Relaxed structures from a DFT study of an adatom of Ti on free-standing monolayer GaSe

They can include metastable forms and reference structures, such as a clean host or a free molecule. Learned potentials proposed many of the starting structures, and made any amorphous part.

A slab (Ga72Se72Ti, charge -1, net moment 1 μB), relaxed in r2SCAN+rVV10:
145
Lattice="22.5035 0 0 -11.2517 19.4886 0 0 0 21" pbc="T T F"
Se -9.311 18.363 7.102
Se 5.562 18.363 7.102
Se 0.008 2.186 7.154
Se 3.759 2.178 7.206
Se 7.507 2.183 7.206
Se 11.249 2.183 7.206
Se 14.996 2.178 7.207
Se 18.747 2.187 7.153
Se -1.874 5.411 7.219
Se 1.888 5.418 7.242
Se 5.636 5.44 7.231
Se 9.378 5.447 7.235
Se 13.119 5.44 7.231
Se 16.867 5.418 7.243
Se -3.754 8.655 7.23
Se 0.005 8.655 7.23
Se -5.63 11.902 7.234
Se -1.874 11.893 7.227
Se 1.882 11.902 7.234
Se -7.496 15.145 7.22
Se -3.745 15.142 7.209
Se -0.003 15.142 7.209
Se 3.748 15.145 7.22
Se -5.597 18.398 7.185
Se -1.874 18.403 7.187
Se 1.849 18.398 7.185
Se 9.377 18.44 7.156
Se 3.766 8.678 7.252
Se 7.511 8.702 7.264
Se 11.244 8.702 7.264
Se 14.989 8.679 7.252
Se 5.65 11.949 7.266
Se 13.105 11.949 7.266
Se 9.378 11.963 7.274
Se 7.565 15.241 7.372
Se 11.19 15.241 7.372
Ga 20.629 3.221 8.348
Ga -11.186 19.472 8.269
Ga -7.499 19.468 8.319
Ga 3.75 19.468 8.32
Ga 7.437 19.472 8.268
Ga 7.511 0.003 8.35
Ga 11.244 0.003 8.35
Ga 1.855 3.224 8.355
Ga 16.9 3.224 8.356
Ga 5.629 3.261 8.369
Ga 9.378 3.268 8.371
Ga 13.126 3.261 8.369
Ga -3.747 6.488 8.386
Ga -0.001 6.489 8.386
Ga 3.759 6.508 8.401
Ga 7.504 6.529 8.401
Ga 11.251 6.529 8.401
Ga 14.996 6.509 8.401
Ga -5.624 9.743 8.398
Ga -1.874 9.731 8.389
Ga 1.876 9.743 8.398
Ga 5.633 9.786 8.419
Ga 9.378 9.808 8.429
Ga 13.122 9.786 8.42
Ga -7.499 13 8.405
Ga -3.75 12.983 8.381
Ga 0.002 12.983 8.381
Ga 3.751 13 8.405
Ga -5.623 16.234 8.362
Ga -1.874 16.239 8.359
Ga 1.875 16.234 8.362
Ga -9.354 16.263 8.404
Ga 5.606 16.263 8.404
Ga 7.515 13.056 8.461
Ga 11.24 13.056 8.461
Ga 9.377 16.438 8.684
Ga 7.448 19.156 10.679
Ga 11.306 19.156 10.68
Ga 7.52 0.001 10.779
Ga 11.235 0.002 10.779
Ga 1.87 3.16 10.793
Ga 16.885 3.16 10.793
Ga 20.629 3.225 10.786
Ga 5.63 3.258 10.799
Ga 9.378 3.267 10.803
Ga 13.125 3.258 10.8
Ga 0 6.471 10.816
Ga 3.746 6.484 10.831
Ga 7.503 6.528 10.832
Ga 11.252 6.528 10.833
Ga 15.009 6.485 10.832
Ga 18.755 6.471 10.816
Ga -5.62 9.735 10.829
Ga -1.874 9.719 10.822
Ga 1.872 9.735 10.829
Ga -7.494 12.996 10.837
Ga -3.747 12.979 10.813
Ga -0.001 12.979 10.813
Ga 3.746 12.996 10.837
Ga -9.349 16.233 10.844
Ga -5.613 16.232 10.794
Ga -1.874 16.238 10.79
Ga 1.864 16.232 10.794
Ga 5.601 16.234 10.844
Ga -7.463 19.459 10.75
Ga 3.715 19.459 10.751
Ga 5.63 9.789 10.852
Ga 9.378 9.822 10.862
Ga 13.125 9.789 10.852
Ga 7.526 13.123 10.886
Ga 11.229 13.124 10.886
Ga 9.378 17.029 11.182
Se 3.768 2.135 11.938
Se 14.987 2.135 11.938
Se 7.506 2.167 11.949
Se 11.249 2.167 11.949
Se -5.584 18.407 11.935
Se -1.874 18.406 11.949
Se 1.836 18.407 11.935
Se -0.06 2.072 11.96
Se 18.815 2.073 11.961
Se 1.864 5.349 11.956
Se 16.891 5.35 11.956
Se -1.874 5.386 11.965
Se 5.633 5.414 11.981
Se 9.377 5.426 11.978
Se 13.122 5.414 11.981
Se -3.75 8.635 11.982
Se 0.002 8.635 11.981
Se 3.748 8.657 11.987
Se 7.505 8.689 11.999
Se 11.25 8.689 12
Se 15.007 8.657 11.988
Se -5.612 11.898 11.984
Se -1.874 11.891 11.971
Se 1.864 11.898 11.984
Se 5.63 11.954 12.006
Se 9.378 11.973 12.04
Se 13.125 11.954 12.006
Se -7.454 15.154 11.987
Se -3.736 15.152 11.956
Se -0.012 15.152 11.956
Se 3.706 15.154 11.987
Se 7.515 15.293 11.99
Se 11.24 15.293 11.99
Se -9.262 18.411 11.97
Se 5.515 18.411 11.971
Ti 20.628 -0.001 12.311
Se 9.377 17.86 13.898

A slab (Ga72Se72Ti, charge -1, net moment 1 μB), relaxed in r2SCAN+rVV10:
145
Lattice="22.5035 0 0 -11.2517 19.4886 0 0 0 21" pbc="T T F"
Se -0.006 2.378 7.641
Se -9.261 18.287 7.634
Se 9.251 18.325 7.693
Se 7.472 2.135 8.047
Se 11.232 2.154 8.05
Se 15 2.164 8.022
Se 5.607 5.385 8.029
Se 9.359 5.393 8.036
Se 13.113 5.402 8.028
Se 16.868 5.403 8.01
Se 7.491 8.645 8.035
Se 11.241 8.647 8.027
Se -3.757 8.673 8.006
Se -0.006 8.686 8.006
Se 3.748 8.671 8.017
Se 14.995 8.656 8.028
Se -5.628 11.92 8.018
Se -1.882 11.925 8.03
Se 1.878 11.921 8.032
Se 5.629 11.917 8.018
Se 9.377 11.9 8.016
Se 13.118 11.904 8.013
Se -3.757 15.171 8.043
Se -0.004 15.17 8.05
Se 3.753 15.163 8.024
Se 1.876 18.405 8.032
Se 3.681 2.132 8.129
Se 18.778 2.149 8.112
Se -1.889 5.42 8.081
Se 1.871 5.43 8.068
Se -7.508 15.169 8.131
Se 7.522 15.164 8.09
Se 11.259 15.172 8.128
Se -1.896 18.401 8.054
Se 5.646 18.419 8.093
Se -5.661 18.415 8.168
Ga 0.031 0.032 8.401
Ga 14.993 0.008 9.2
Ga -1.768 3.197 9.167
Ga 1.755 3.218 9.19
Ga 5.596 3.215 9.209
Ga 9.338 3.225 9.205
Ga 13.117 3.236 9.191
Ga 16.865 3.25 9.196
Ga -0.004 6.536 9.191
Ga 3.759 6.507 9.19
Ga 7.476 6.469 9.192
Ga 11.233 6.48 9.188
Ga 14.995 6.484 9.179
Ga 18.721 6.515 9.18
Ga 1.872 9.75 9.18
Ga 9.368 9.736 9.184
Ga 13.115 9.743 9.18
Ga -5.628 9.757 9.173
Ga -1.883 9.756 9.175
Ga 5.62 9.751 9.18
Ga -3.76 13.01 9.195
Ga -0.003 13.001 9.192
Ga 3.757 13.002 9.187
Ga 7.511 12.975 9.192
Ga 11.25 12.966 9.203
Ga 14.992 12.971 9.199
Ga -1.889 16.244 9.224
Ga 1.881 16.244 9.198
Ga 5.618 16.235 9.209
Ga -9.379 16.377 9.204
Ga 9.391 16.357 9.185
Ga -7.663 19.388 9.249
Ga 7.627 19.428 9.188
Ga -0.012 19.469 9.203
Ga -5.604 16.231 9.296
Ga -3.75 19.486 9.289
Ga 0.007 0.248 10.718
Ga 2.546 0.209 11.456
Ga 14.997 0.005 11.622
Ga -1.777 3.219 11.643
Ga 5.572 3.176 11.629
Ga 9.325 3.217 11.639
Ga 13.115 3.236 11.623
Ga 16.866 3.25 11.619
Ga 3.768 6.529 11.613
Ga 7.469 6.458 11.625
Ga 11.23 6.478 11.617
Ga 14.994 6.483 11.612
Ga 18.717 6.528 11.599
Ga -0.015 6.561 11.614
Ga 9.366 9.729 11.618
Ga 13.115 9.739 11.614
Ga -5.627 9.753 11.606
Ga -1.885 9.762 11.607
Ga 1.874 9.753 11.614
Ga 5.624 9.756 11.611
Ga -3.751 13.014 11.629
Ga 0.002 12.998 11.621
Ga 3.76 13.001 11.62
Ga 7.508 12.968 11.615
Ga 11.251 12.956 11.624
Ga 15.01 12.956 11.618
Ga 1.887 16.241 11.631
Ga 5.623 16.235 11.633
Ga -0.004 19.462 11.635
Ga 1.753 3.322 11.679
Ga -1.883 16.242 11.662
Ga -9.333 16.338 11.694
Ga -5.588 16.323 11.719
Ga 9.396 16.333 11.656
Ga -3.799 19.421 11.714
Ga 7.632 19.429 11.657
Se 3.615 2.123 12.684
Se 18.781 2.158 12.712
Se -1.912 5.46 12.716
Se -7.483 15.097 12.748
Se 7.516 15.134 12.74
Se 11.258 15.147 12.72
Se 5.63 18.42 12.744
Se 7.464 2.153 12.816
Se 11.238 2.156 12.774
Se 15 2.167 12.791
Se 5.592 5.376 12.781
Se 9.36 5.4 12.78
Se 13.115 5.408 12.773
Se 16.87 5.414 12.781
Se 1.874 5.53 12.766
Se 7.485 8.643 12.765
Se 11.243 8.645 12.771
Se -3.761 8.678 12.772
Se -0.013 8.708 12.786
Se 3.758 8.689 12.778
Se 14.999 8.654 12.757
Se -5.618 11.893 12.784
Se -1.874 11.912 12.772
Se 1.884 11.915 12.771
Se 5.629 11.91 12.782
Se 9.372 11.886 12.791
Se 13.125 11.887 12.793
Se -3.724 15.129 12.83
Se 0.019 15.152 12.785
Se 3.756 15.153 12.798
Se -5.643 18.429 12.792
Se -1.834 18.395 12.824
Se 1.892 18.404 12.792
Ti 0.12 0.008 13.045
Se -0.019 2.542 13.205
Se 9.173 18.258 13.179
Se -9.074 18.117 13.366

A slab (Ga72Se72Ti, charge -1, net moment 3 μB), relaxed in r2SCAN+rVV10:
145
Lattice="22.5035 0 0 -11.2517 19.4886 0 0 0 21" pbc="T T F"
Se -0.01 2.31 7.544
Se -9.229 18.317 7.495
Se 9.256 18.347 7.561
Se 7.484 2.171 7.79
Se 11.24 2.167 7.804
Se 14.998 2.172 7.791
Se -1.883 5.407 7.848
Se 5.614 5.395 7.813
Se 9.367 5.417 7.804
Se 13.117 5.42 7.796
Se 16.87 5.416 7.791
Se -3.749 8.662 7.791
Se 0.002 8.662 7.797
Se 3.75 8.657 7.806
Se 7.498 8.664 7.815
Se 11.244 8.669 7.804
Se 14.996 8.672 7.804
Se -5.619 11.911 7.784
Se -1.874 11.908 7.806
Se 1.881 11.907 7.808
Se 5.631 11.914 7.806
Se 9.387 11.93 7.815
Se 13.114 11.922 7.792
Se -3.744 15.154 7.79
Se 0.003 15.158 7.806
Se 3.754 15.158 7.797
Se -1.871 18.399 7.783
Se 1.877 18.406 7.79
Se 5.63 18.417 7.848
Se 3.714 2.114 7.934
Se 18.758 2.164 7.85
Se 1.878 5.396 7.855
Se -7.509 15.164 7.906
Se 7.52 15.166 7.854
Se 11.28 15.213 7.938
Se -5.631 18.408 7.899
Ga 0.006 0.007 8.361
Ga 7.527 0.013 8.972
Ga 14.989 0.011 8.963
Ga -1.816 3.206 8.969
Ga 1.79 3.198 9.002
Ga 5.62 3.232 8.996
Ga 9.354 3.246 8.959
Ga 13.121 3.251 8.953
Ga 16.865 3.257 8.965
Ga 0.002 6.506 8.979
Ga 3.755 6.494 8.981
Ga 7.487 6.489 8.967
Ga 11.242 6.502 8.959
Ga 14.997 6.501 8.953
Ga 18.736 6.505 8.964
Ga -1.874 9.74 8.959
Ga 1.874 9.739 8.965
Ga 5.619 9.749 8.967
Ga -5.62 9.755 8.952
Ga 9.375 9.76 8.968
Ga 13.118 9.765 8.96
Ga -3.754 13 8.962
Ga 0.002 12.992 8.961
Ga 3.756 12.997 8.965
Ga 7.506 12.992 8.981
Ga 11.263 13.004 8.998
Ga 15.004 12.965 8.972
Ga -5.592 16.222 9.017
Ga -1.882 16.241 8.961
Ga 1.881 16.243 8.958
Ga 5.621 16.236 8.979
Ga 9.379 16.336 9.006
Ga -0.005 19.479 8.952
Ga 7.567 19.462 8.972
Ga -9.347 16.385 9.058
Ga -7.606 19.389 9.052
Ga -10.634 19.199 10.598
Ga 7.511 0 11.388
Ga 14.985 0.007 11.388
Ga -1.816 3.195 11.432
Ga 5.612 3.227 11.419
Ga 9.352 3.245 11.392
Ga 13.12 3.251 11.385
Ga 16.862 3.258 11.392
Ga -0.002 6.513 11.404
Ga 3.752 6.501 11.406
Ga 7.486 6.49 11.4
Ga 11.242 6.501 11.388
Ga 14.997 6.501 11.385
Ga 18.738 6.508 11.388
Ga -1.877 9.745 11.391
Ga 1.872 9.742 11.398
Ga 5.617 9.75 11.398
Ga -5.619 9.755 11.385
Ga 9.374 9.76 11.401
Ga 13.118 9.765 11.393
Ga -3.757 13.006 11.397
Ga 0 12.994 11.39
Ga 3.752 12.997 11.398
Ga 7.499 12.989 11.407
Ga 11.263 13.013 11.422
Ga 15.008 12.978 11.388
Ga -5.627 16.246 11.437
Ga -1.889 16.241 11.397
Ga 1.875 16.243 11.391
Ga 5.613 16.235 11.405
Ga -0.007 19.477 11.384
Ga 7.573 19.468 11.433
Ga 1.773 3.21 11.462
Ga 9.362 16.346 11.463
Ga -9.47 16.584 11.577
Ga -7.882 19.407 11.567
Se 3.707 2.165 12.544
Se 11.243 2.165 12.533
Se 18.743 2.174 12.528
Se -1.895 5.422 12.518
Se 1.877 5.44 12.546
Se 9.373 5.415 12.548
Se 13.119 5.418 12.543
Se 7.497 8.664 12.549
Se 11.248 8.663 12.549
Se 14.999 8.669 12.534
Se -1.876 11.911 12.543
Se 1.874 11.911 12.55
Se -7.519 15.12 12.485
Se 7.481 15.143 12.547
Se 0 15.159 12.543
Se 11.234 15.193 12.548
Se -5.612 18.446 12.48
Se 5.608 18.42 12.52
Se 7.501 2.163 12.572
Se 14.99 2.172 12.553
Se 5.62 5.408 12.571
Se 16.866 5.422 12.553
Se -3.754 8.667 12.551
Se -0.006 8.677 12.565
Se 3.75 8.67 12.563
Se -5.616 11.899 12.557
Se 5.619 11.907 12.562
Se 9.377 11.916 12.572
Se 13.129 11.909 12.575
Se -3.735 15.15 12.58
Se 3.736 15.157 12.564
Se -1.863 18.404 12.556
Se 1.869 18.408 12.551
Se -0.033 2.32 12.831
Se 9.226 18.357 12.825
Ti -10.893 19.276 12.976
Se -8.778 18.055 13.505

A slab (Ga72Se72Ti, charge -2, net moment 4 μB), relaxed in r2SCAN+rVV10:
145
Lattice="22.5035 0 0 -11.2517 19.4886 0 0 0 21" pbc="T T F"
Se -9.296 18.374 7.13
Se 0.005 2.249 7.178
Se 11.299 15.133 7.226
Se 3.769 2.174 7.262
Se 7.533 2.166 7.291
Se -1.874 5.405 7.33
Se 5.651 5.425 7.273
Se 9.41 5.408 7.312
Se 1.893 5.455 7.265
Se -3.751 8.644 7.33
Se 11.275 8.647 7.316
Se 15.026 8.621 7.34
Se -0.005 8.672 7.296
Se 3.762 8.684 7.271
Se 7.521 8.67 7.292
Se -5.622 11.894 7.312
Se -1.884 11.907 7.31
Se 1.866 11.916 7.3
Se 5.617 11.924 7.277
Se 9.394 11.914 7.285
Se 13.143 11.882 7.306
Se -7.483 15.146 7.287
Se -3.744 15.153 7.299
Se -0.006 15.164 7.327
Se 3.713 15.158 7.278
Se 7.508 15.173 7.319
Se -5.6 18.409 7.284
Se -1.858 18.407 7.322
Se 1.901 18.403 7.348
Se 9.454 18.368 7.337
Se 15.05 2.137 7.387
Se 11.294 2.156 7.351
Se 16.913 5.349 7.381
Se 13.163 5.386 7.355
Se 18.812 2.051 7.488
Se 5.711 18.441 7.521
Ga 0.14 0.055 8.36
Ga 5.637 3.249 8.425
Ga 1.862 3.259 8.394
Ga 3.768 6.516 8.424
Ga 7.521 6.502 8.445
Ga 1.88 9.747 8.443
Ga 5.636 9.768 8.435
Ga 3.75 13.01 8.449
Ga 7.509 13.016 8.437
Ga 11.269 13.03 8.437
Ga -5.628 16.243 8.444
Ga 13.113 16.261 8.396
Ga -7.531 19.47 8.4
Ga 7.503 0 8.46
Ga -1.821 3.223 8.521
Ga 9.4 3.24 8.472
Ga 13.182 3.22 8.527
Ga -3.729 6.476 8.508
Ga 0.007 6.497 8.451
Ga 11.283 6.488 8.484
Ga 15.046 6.457 8.516
Ga -5.617 9.736 8.486
Ga -1.877 9.74 8.47
Ga 13.15 9.732 8.478
Ga 9.397 9.764 8.453
Ga -7.503 12.995 8.458
Ga -3.758 12.994 8.467
Ga -0.008 12.992 8.466
Ga -1.886 16.24 8.475
Ga 1.882 16.236 8.492
Ga 5.619 16.197 8.465
Ga 0.022 19.471 8.5
Ga 16.95 3.173 8.572
Ga 9.443 16.228 8.606
Ga 3.767 19.469 8.581
Ga 7.704 19.35 8.815
Ga 22.332 0.169 10.76
Ga 1.886 3.293 10.828
Ga 13.037 16.301 10.842
Ga -7.637 19.478 10.836
Ga 7.445 0.001 10.889
Ga 5.631 3.247 10.853
Ga 9.39 3.242 10.903
Ga -3.731 6.489 10.94
Ga 0.02 6.518 10.883
Ga 3.772 6.525 10.853
Ga 7.517 6.5 10.876
Ga 11.279 6.492 10.915
Ga 15.049 6.459 10.948
Ga -1.881 9.747 10.902
Ga 1.88 9.749 10.874
Ga 13.138 9.749 10.909
Ga -5.629 9.753 10.917
Ga 5.632 9.756 10.865
Ga 9.393 9.763 10.884
Ga -3.775 13.003 10.899
Ga -0.02 12.989 10.896
Ga 3.738 12.996 10.887
Ga 7.486 12.967 10.87
Ga 14.971 13.021 10.888
Ga 11.224 13.07 10.87
Ga -1.914 16.242 10.905
Ga 1.852 16.234 10.932
Ga 5.558 16.239 10.878
Ga -5.666 16.258 10.873
Ga -0.034 19.469 10.932
Ga 16.995 3.127 11
Ga 13.182 3.222 10.959
Ga -1.813 3.277 10.965
Ga 3.682 19.449 11.011
Ga 9.319 16.596 11.147
Ga 8.642 19.368 11.134
Se 3.751 2.173 11.975
Se 7.495 2.172 12.041
Se 5.635 5.418 12.015
Se 1.921 5.459 12.012
Se 0.013 8.685 12.045
Se 3.764 8.675 12.029
Se 7.508 8.668 12.026
Se 1.862 11.903 12.039
Se 5.607 11.893 12.042
Se 9.378 11.918 12.036
Se 13.104 11.926 12.035
Se -7.557 15.204 12.005
Se -5.71 18.427 12.011
Se 5.609 18.378 11.971
Se -9.548 18.466 11.976
Se 18.905 2.112 12.125
Se 11.253 2.158 12.077
Se 0.113 2.269 12.077
Se 9.383 5.415 12.052
Se 13.142 5.408 12.093
Se 16.921 5.371 12.102
Se -1.829 5.477 12.088
Se -3.752 8.678 12.075
Se 11.256 8.663 12.06
Se 15.012 8.654 12.076
Se -5.652 11.931 12.056
Se -1.897 11.915 12.055
Se -0.044 15.146 12.061
Se 3.706 15.123 12.087
Se 7.432 15.136 12.05
Se -3.794 15.168 12.053
Se 11.235 15.189 12.06
Se -1.942 18.406 12.064
Se 1.781 18.372 12.138
Se 15.029 2.143 12.151
Se 8.98 18.118 13.278
Ti 6.789 17.035 13.87

A slab (Ga72Se72Ti), relaxed in r2SCAN+rVV10:
145
Lattice="22.5035 0 0 -11.2517 19.4886 0 0 0 21" pbc="T T F"
Se -9.468 18.249 6.923
Se 11.139 15.065 7.339
Se -7.429 15.095 7.372
Se -5.585 18.395 7.442
Se -5.6 11.868 7.527
Se 9.339 11.863 7.518
Se 13.13 11.873 7.481
Se -3.735 15.15 7.544
Se 7.452 15.148 7.512
Se 3.748 2.157 7.557
Se 7.495 2.176 7.63
Se 11.259 2.166 7.605
Se 15.025 2.16 7.621
Se 18.786 2.154 7.62
Se -1.845 5.364 7.642
Se 9.38 5.403 7.593
Se 13.142 5.399 7.597
Se 16.903 5.391 7.616
Se -3.727 8.623 7.6
Se 0.008 8.634 7.608
Se 3.741 8.64 7.599
Se 7.482 8.632 7.573
Se 11.25 8.638 7.558
Se 15.02 8.633 7.566
Se -1.865 11.893 7.573
Se 1.865 11.899 7.593
Se 5.599 11.891 7.565
Se -0.003 15.161 7.579
Se 3.734 15.161 7.588
Se -1.895 18.423 7.615
Se 1.878 18.412 7.609
Se 5.656 18.41 7.609
Se 0.065 2.133 7.687
Se 1.888 5.367 7.683
Se 5.613 5.372 7.657
Se 9.458 18.432 7.698
Ga 13.092 16.187 8.34
Ga -7.672 19.293 8.291
Ga -7.497 12.985 8.62
Ga 11.24 12.974 8.604
Ga -5.648 16.247 8.631
Ga 9.37 16.172 8.641
Ga -10.957 19.362 8.637
Ga 11.261 6.489 8.743
Ga -5.613 9.728 8.726
Ga 5.619 9.732 8.74
Ga 9.367 9.723 8.711
Ga 13.134 9.736 8.692
Ga -3.753 12.982 8.703
Ga -0.009 12.994 8.743
Ga 3.741 12.988 8.74
Ga 7.488 12.983 8.687
Ga -1.884 16.235 8.735
Ga 5.622 16.229 8.738
Ga 7.449 0 8.752
Ga 11.248 0.004 8.766
Ga 18.781 0 8.784
Ga -1.841 3.199 8.809
Ga 5.596 3.191 8.806
Ga 13.14 3.242 8.767
Ga 16.907 3.234 8.782
Ga 9.388 3.251 8.77
Ga -3.723 6.469 8.78
Ga 0.009 6.482 8.798
Ga 3.753 6.496 8.798
Ga 7.507 6.484 8.759
Ga 15.018 6.485 8.753
Ga -1.866 9.736 8.753
Ga 1.874 9.734 8.763
Ga 1.863 16.239 8.755
Ga 3.766 19.48 8.77
Ga 1.938 3.195 8.856
Ga -9.039 18.997 10.251
Ga -9.461 16.493 10.795
Ga 11.279 13.038 11.035
Ga -7.54 13.072 11.048
Ga 9.393 9.771 11.141
Ga 13.136 9.766 11.123
Ga -3.785 13.023 11.132
Ga 7.499 12.998 11.121
Ga 9.357 16.181 11.066
Ga -5.72 16.313 11.071
Ga 7.405 0.04 11.19
Ga 11.228 0.008 11.197
Ga 18.763 0.024 11.207
Ga -1.827 3.177 11.235
Ga 13.141 3.25 11.199
Ga 16.904 3.242 11.216
Ga 5.631 3.257 11.249
Ga 9.399 3.267 11.199
Ga -3.728 6.482 11.212
Ga -0.002 6.511 11.224
Ga 3.757 6.527 11.224
Ga 7.531 6.531 11.185
Ga 11.268 6.509 11.175
Ga 15.016 6.503 11.184
Ga -5.634 9.77 11.158
Ga -1.884 9.765 11.185
Ga 1.869 9.754 11.196
Ga 5.629 9.755 11.173
Ga -0.023 13.009 11.175
Ga 3.743 12.999 11.171
Ga 1.852 16.243 11.186
Ga 5.628 16.234 11.171
Ga -1.918 16.252 11.162
Ga 3.758 19.48 11.204
Ga 1.939 3.241 11.311
Se -7.669 15.305 12.094
Se 11.34 15.258 12.118
Se 13.124 11.959 12.232
Se 9.434 18.341 12.235
Ti -10.66 19.066 12.16
Ga 3.392 0.076 12.349
Se 13.139 5.424 12.344
Se -3.761 8.678 12.336
Se 7.526 8.704 12.33
Se 11.268 8.693 12.304
Se 14.996 8.686 12.315
Se -1.916 11.945 12.323
Se 1.86 11.931 12.336
Se 5.637 11.926 12.313
Se -5.685 11.974 12.266
Se 9.417 11.967 12.252
Se 7.514 15.144 12.305
Se -3.847 15.206 12.261
Se -0.04 15.174 12.337
Se 3.743 15.164 12.332
Se -1.941 18.42 12.316
Se 1.86 18.406 12.35
Se 0.074 2.08 12.388
Se 7.525 2.182 12.368
Se 11.263 2.171 12.362
Se 15.017 2.16 12.36
Se 18.778 2.151 12.406
Se -1.852 5.375 12.375
Se 9.397 5.436 12.352
Se 16.885 5.416 12.362
Se 1.876 5.461 12.388
Se 5.663 5.459 12.35
Se -0.015 8.69 12.364
Se 3.759 8.698 12.365
Se -5.691 18.406 12.408
Se 5.646 18.39 12.355
Se 3.818 2.435 12.688
Se -9.348 18.731 14.077

A slab (Ga72Se72Ti), relaxed in HSE06:
145
Lattice="22.6561 0 0 -11.328 19.6207 0 0 0 21" pbc="T T F"
Se -9.534 18.369 6.905
Se 11.22 15.17 7.349
Se -7.487 15.2 7.379
Se -5.628 18.517 7.443
Se 3.772 2.178 7.539
Se 9.401 11.944 7.514
Se -5.643 11.95 7.527
Se 13.217 11.951 7.479
Se 7.504 15.25 7.514
Se -3.767 15.255 7.548
Se 7.544 2.187 7.627
Se 11.334 2.178 7.605
Se 15.126 2.171 7.621
Se 18.912 2.164 7.621
Se -1.861 5.401 7.637
Se 5.651 5.41 7.645
Se 9.442 5.437 7.589
Se 13.23 5.432 7.594
Se 17.016 5.425 7.614
Se -3.756 8.683 7.596
Se 0.004 8.694 7.602
Se 3.763 8.7 7.593
Se 7.532 8.691 7.568
Se 11.324 8.694 7.554
Se 15.12 8.689 7.563
Se -1.882 11.975 7.571
Se 1.875 11.981 7.59
Se 5.635 11.973 7.562
Se -0.007 15.265 7.581
Se 3.758 15.264 7.587
Se -1.913 18.548 7.618
Se 1.89 18.536 7.611
Se 5.695 18.535 7.614
Se 0.061 2.149 7.666
Se 1.897 5.404 7.673
Se 9.518 18.551 7.688
Ga 13.181 16.311 8.344
Ga -7.732 19.432 8.26
Ga 11.315 13.058 8.598
Ga 15.103 13.072 8.614
Ga 9.434 16.282 8.64
Ga -5.694 16.357 8.629
Ga -11.04 19.495 8.601
Ga 7.555 6.527 8.745
Ga 11.335 6.531 8.732
Ga 15.119 6.526 8.743
Ga -5.654 9.793 8.717
Ga -1.882 9.802 8.743
Ga 5.654 9.797 8.728
Ga 9.429 9.788 8.699
Ga 13.221 9.799 8.682
Ga -3.782 13.071 8.697
Ga -0.012 13.081 8.735
Ga 3.764 13.076 8.731
Ga 7.537 13.069 8.679
Ga -1.901 16.345 8.73
Ga 1.874 16.347 8.749
Ga 5.66 16.337 8.733
Ga -3.833 19.619 8.747
Ga 11.322 0.002 8.761
Ga -1.852 3.22 8.796
Ga 1.945 3.214 8.834
Ga 5.632 3.217 8.787
Ga 9.45 3.272 8.76
Ga 13.228 3.262 8.76
Ga 17.02 3.253 8.774
Ga -3.751 6.512 8.769
Ga 0.007 6.527 8.784
Ga 3.776 6.539 8.781
Ga 1.883 9.801 8.75
Ga 3.791 19.611 8.766
Ga 7.585 19.617 8.781
Ga -9.113 19.147 10.238
Ga -9.546 16.611 10.828
Ga 13.222 9.828 11.139
Ga 7.549 13.083 11.138
Ga 11.351 13.115 11.052
Ga -7.598 13.158 11.068
Ga 9.423 16.291 11.089
Ga -5.77 16.421 11.094
Ga 7.452 0.037 11.211
Ga 11.303 0.005 11.216
Ga 18.906 0.017 11.229
Ga -1.836 3.196 11.247
Ga 9.461 3.287 11.214
Ga 13.23 3.269 11.216
Ga 17.019 3.26 11.233
Ga -3.754 6.524 11.226
Ga 15.117 6.544 11.199
Ga -0.002 6.553 11.235
Ga 3.779 6.568 11.232
Ga 7.578 6.572 11.197
Ga 11.342 6.55 11.189
Ga -5.675 9.835 11.174
Ga -1.899 9.83 11.199
Ga 1.879 9.819 11.209
Ga 5.664 9.819 11.185
Ga 9.453 9.833 11.154
Ga -3.815 13.11 11.151
Ga -0.027 13.096 11.192
Ga 3.766 13.086 11.187
Ga 5.666 16.342 11.19
Ga -1.936 16.361 11.182
Ga 1.864 16.351 11.205
Ga 3.787 19.609 11.224
Ga 1.946 3.257 11.314
Ga 5.67 3.282 11.255
Se 11.409 15.344 12.131
Se -7.73 15.406 12.106
Se 13.209 12.033 12.244
Ti -10.721 19.209 12.172
Se -3.788 8.735 12.344
Se 11.341 8.747 12.312
Se 15.096 8.742 12.323
Se 7.573 8.758 12.336
Se -1.932 12.024 12.332
Se 1.871 12.009 12.344
Se 5.673 12.004 12.321
Se 9.476 12.039 12.262
Se -5.727 12.053 12.276
Se 7.564 15.244 12.316
Se -3.879 15.309 12.274
Se -0.043 15.275 12.348
Se 3.767 15.264 12.343
Se -1.958 18.545 12.329
Se 9.518 18.46 12.256
Ga 3.412 0.081 12.378
Se 0.078 2.096 12.398
Se 7.57 2.198 12.373
Se 11.336 2.185 12.372
Se 15.119 2.173 12.372
Se 18.909 2.164 12.413
Se -1.865 5.41 12.379
Se 16.999 5.449 12.37
Se 1.888 5.492 12.387
Se 5.697 5.493 12.355
Se 9.457 5.471 12.358
Se 13.226 5.459 12.353
Se -0.016 8.746 12.369
Se 3.781 8.753 12.368
Se -5.741 18.532 12.423
Se 1.873 18.529 12.362
Se 5.691 18.513 12.365
Se 3.84 2.452 12.686
Se -9.434 18.887 14.095
